Relaxed crystal structures

Nb3W2B6 (Cmmm), relaxed in r2SCAN:
{"group": "Cmmm", "cell": {"a": 3.123, "b": 22.55, "c": 3.245}, "sites": [["Nb", "2a", 0, 0, 0], ["Nb", "4i", 0, 0.3837, 0], ["W", "4j", 0, 0.196, 0.5], ["B", "4i", 0, 0.2733, 0], ["B", "4j", 0, 0.0828, 0.5], ["B", "4j", 0, 0.4597, 0.5]]}

HfNbB2 (Amm2), relaxed in LDA:
{"group": "Amm2", "cell": {"a": 3.137, "b": 3.344, "c": 8.897}, "sites": [["Hf", "2a", 0, 0, 0], ["Nb", "2b", 0.5, 0, 0.7114], ["B", "2a", 0, 0, 0.2938], ["B", "2b", 0.5, 0, 0.404]]}

Nb3Be2B4 (C2/m), relaxed in r2SCAN:
{"group": "C2/m", "cell": {"a": 8.593, "b": 3.207, "c": 6.466, "beta": 100.26}, "sites": [["Nb", "2a", 0, 0, 0], ["Nb", "4i", 0.3339, 0, 0.3311], ["Be", "4i", 0.3887, 0, 0.7234], ["B", "4i", 0.0528, 0, 0.3949], ["B", "4i", 0.2759, 0, 0.951]]}

Nb3Be2B4 (Cmmm), relaxed in r2SCAN:
{"group": "Cmmm", "cell": {"a": 3.197, "b": 16.86, "c": 3.276}, "sites": [["Nb", "2a", 0, 0, 0], ["Nb", "4i", 0, 0.3404, 0], ["Be", "4j", 0, 0.2181, 0.5], ["B", "4j", 0, 0.1066, 0.5], ["B", "4j", 0, 0.4462, 0.5]]}
